Relaxed structures: R-3m NaTmS2(10-14) on C2/c Bi2Se3O10(100)

2 cells of NaTmS2(10-14) on 1 of Bi2Se3O10(100), with [1-210] along [010]; the film is strained by +1.0% and −4.8% in the plane and +1.1% along its normal. The learned potential PET-MAD placed the film on the substrate, for up to three pairs of terminations. DFT then relaxed up to 6 Å on each side of the interface, with the rest of the substrate held and the rest of the film rigid, and the same atoms of each slab alone.

The interface (12 Bi, 14 Na, 60 O, 28 S, 18 Se and 14 Tm atoms), relaxed in r2SCAN+rVV10:
146
Lattice="7.4169 0 0 0 8.0286 0 0 0 56" pbc="T T F"
O 2.731 4.581 7.107
O 4.825 6.294 7.63
Se 4.048 4.921 7.964
O 5.055 3.587 8.178
O 6.053 1.399 9.395
Se 0.421 3.93 9.519
O 3.583 4.991 9.643
Se 6.616 7.856 9.56
O 0.79 5.569 9.774
Bi 4.644 2.897 10.359
O 1.562 3.025 10.4
Bi 2.533 6.809 10.461
O 5.446 7.113 10.571
O 6.557 3.883 10.734
O 0.48 0.028 10.765
O 2.877 0.779 12.028
O 4.517 4.747 12.207
O 5.398 1.629 12.276
Bi 0.954 1.98 12.347
O 2.052 5.735 12.251
Bi 6.289 6.097 12.412
O 2.705 3.248 13.027
Se 4.204 0.907 13.216
O 4.59 7.267 13.216
Se 3.153 4.854 13.265
O 0.087 3.872 13.685
O 7.329 7.886 13.685
O 1.726 1.313 14.798
O 5.691 5.327 14.798
Se 6.581 3.958 15.057
Se 0.836 7.972 15.057
O 5.691 2.588 15.316
O 1.726 6.603 15.316
O 7.329 0.029 16.43
O 0.087 4.043 16.43
Se 3.155 2.959 16.846
Se 4.262 6.973 16.846
O 4.645 0.603 16.902
O 2.772 4.617 16.902
Bi 6.337 1.843 17.711
Bi 1.079 5.857 17.711
O 1.956 2.198 17.806
O 5.461 6.212 17.806
O 4.435 3.033 18.06
O 2.982 7.047 18.06
O 6.691 3.907 19.321
O 0.726 7.921 19.321
O 5.665 0.728 19.575
O 1.752 4.742 19.575
Bi 2.629 1.083 19.671
Bi 4.788 5.097 19.671
O 0.937 2.323 20.479
Se 0.554 3.981 20.535
O 6.48 6.337 20.479
Se 6.863 7.996 20.535
O 3.621 2.897 20.952
O 3.796 6.911 20.952
O 1.982 0.337 22.065
O 5.434 4.352 22.065
Se 4.545 2.982 22.324
Se 2.872 6.997 22.324
O 5.434 1.613 22.583
O 1.982 5.627 22.583
O 3.621 3.068 23.697
O 3.796 7.082 23.697
Se 0.615 2.109 24.116
Se 6.966 6.054 24.136
O 6.554 7.712 24.092
O 1.013 3.722 24.454
Bi 4.885 0.828 24.964
Bi 2.779 5.012 25.038
O 1.65 1.212 25.148
O 6.618 2.211 25.109
O 5.743 5.338 25.053
O 0.842 6.186 25.363
O 4.706 3.066 26.62
O 3.276 6.834 26.643
O 5.732 7.759 26.778
Bi 6.652 4.075 26.868
Bi 1.211 0.242 27.052
O 2.275 3.928 27.054
O 3.051 1.385 27.514
O 7.353 1.962 27.646
Se 3.465 3.008 27.842
Se 4.561 7.036 27.808
O 5.173 5.475 28.012
O 6.688 3.667 29.211
Se 7.097 2.014 29.414
O 1.063 0.981 29.546
O 5.75 1.039 29.509
Na 5.357 4.562 31.054
S 3.472 2.402 31.523
Tm 1.685 0.493 31.648
Tm 5.269 0.509 31.636
S 3.487 6.615 31.625
S 7.205 2.434 31.713
Na 1.663 4.529 31.686
S 7.187 6.645 31.685
S 1.624 0.458 34.327
S 5.336 0.463 34.324
Na 3.493 2.576 34.36
Tm 3.49 6.573 34.422
Tm 7.18 6.577 34.383
S 1.626 4.673 34.531
S 5.335 4.676 34.531
Na 7.179 2.553 34.583
S 3.481 6.636 37.113
S 7.19 6.636 37.113
Na 1.626 0.646 37.23
Na 5.335 0.646 37.23
Tm 1.626 4.661 37.229
Tm 5.335 4.661 37.229
S 3.48 2.682 37.348
S 7.189 2.682 37.348
S 1.627 4.706 39.925
S 5.336 4.706 39.925
Tm 3.481 2.73 40.041
Tm 7.189 2.73 40.041
Na 3.481 6.744 40.042
Na 7.189 6.744 40.042
S 1.626 0.752 40.16
S 5.334 0.752 40.16
S 3.481 2.776 42.737
S 7.19 2.776 42.737
Tm 1.626 0.8 42.853
Tm 5.335 0.8 42.853
Na 1.626 4.814 42.854
Na 5.335 4.814 42.854
S 3.48 6.851 42.972
S 7.189 6.851 42.972
S 1.627 0.782 45.612
S 5.335 0.782 45.612
Na 3.48 2.836 45.734
Na 7.189 2.836 45.734
S 1.626 4.913 45.747
S 5.335 4.913 45.747
Tm 3.481 6.881 45.73
Tm 7.189 6.881 45.73
Tm 1.627 4.793 48.402
Tm 5.336 4.793 48.402
S 3.483 6.77 48.481
S 7.192 6.77 48.481
Na 1.63 0.904 48.564
Na 5.338 0.904 48.564
S 3.483 2.967 48.722
S 7.191 2.967 48.722

The strained slab of R-3m NaTmS2(10-14) alone (14 Na, 28 S and 14 Tm atoms), relaxed in r2SCAN+rVV10:
56
Lattice="7.4169 0 0 0 8.0286 0 0 0 30.72" pbc="T T F"
S 3.485 2.318 6.768
S 7.194 2.318 6.768
Na 1.631 4.431 6.88
Na 5.34 4.431 6.88
S 3.485 6.63 7.004
S 7.194 6.63 7.004
Tm 1.631 0.532 7.101
Tm 5.34 0.532 7.101
S 1.631 0.413 9.697
S 5.34 0.413 9.697
Na 3.485 2.531 9.695
Na 7.194 2.531 9.696
Tm 3.485 6.512 9.72
Tm 7.194 6.512 9.72
S 1.631 4.62 9.838
S 5.34 4.62 9.838
S 3.486 6.56 12.43
S 7.194 6.56 12.43
Na 1.63 0.569 12.547
Na 5.339 0.569 12.547
Tm 1.631 4.584 12.546
Tm 5.339 4.584 12.546
S 3.484 2.606 12.665
S 7.193 2.606 12.665
S 1.631 4.629 15.242
S 5.34 4.629 15.242
Tm 3.485 2.654 15.358
Tm 7.193 2.654 15.358
Na 3.485 6.668 15.359
Na 7.193 6.668 15.359
S 1.63 0.675 15.477
S 5.339 0.675 15.477
S 3.486 2.699 18.055
S 7.194 2.699 18.055
Tm 1.631 0.724 18.17
Tm 5.339 0.724 18.17
Na 1.63 4.737 18.171
Na 5.339 4.737 18.171
S 3.484 6.774 18.289
S 7.193 6.774 18.289
S 1.631 0.705 20.93
S 5.34 0.705 20.93
Tm 3.485 6.805 21.047
Tm 7.193 6.805 21.047
Na 3.484 2.759 21.051
Na 7.193 2.759 21.051
S 1.63 4.837 21.064
S 5.339 4.837 21.064
Tm 1.631 4.716 23.719
Tm 5.34 4.716 23.719
S 3.488 6.693 23.798
S 7.196 6.693 23.798
Na 1.634 0.828 23.881
Na 5.342 0.828 23.881
S 3.487 2.89 24.039
S 7.196 2.89 24.039
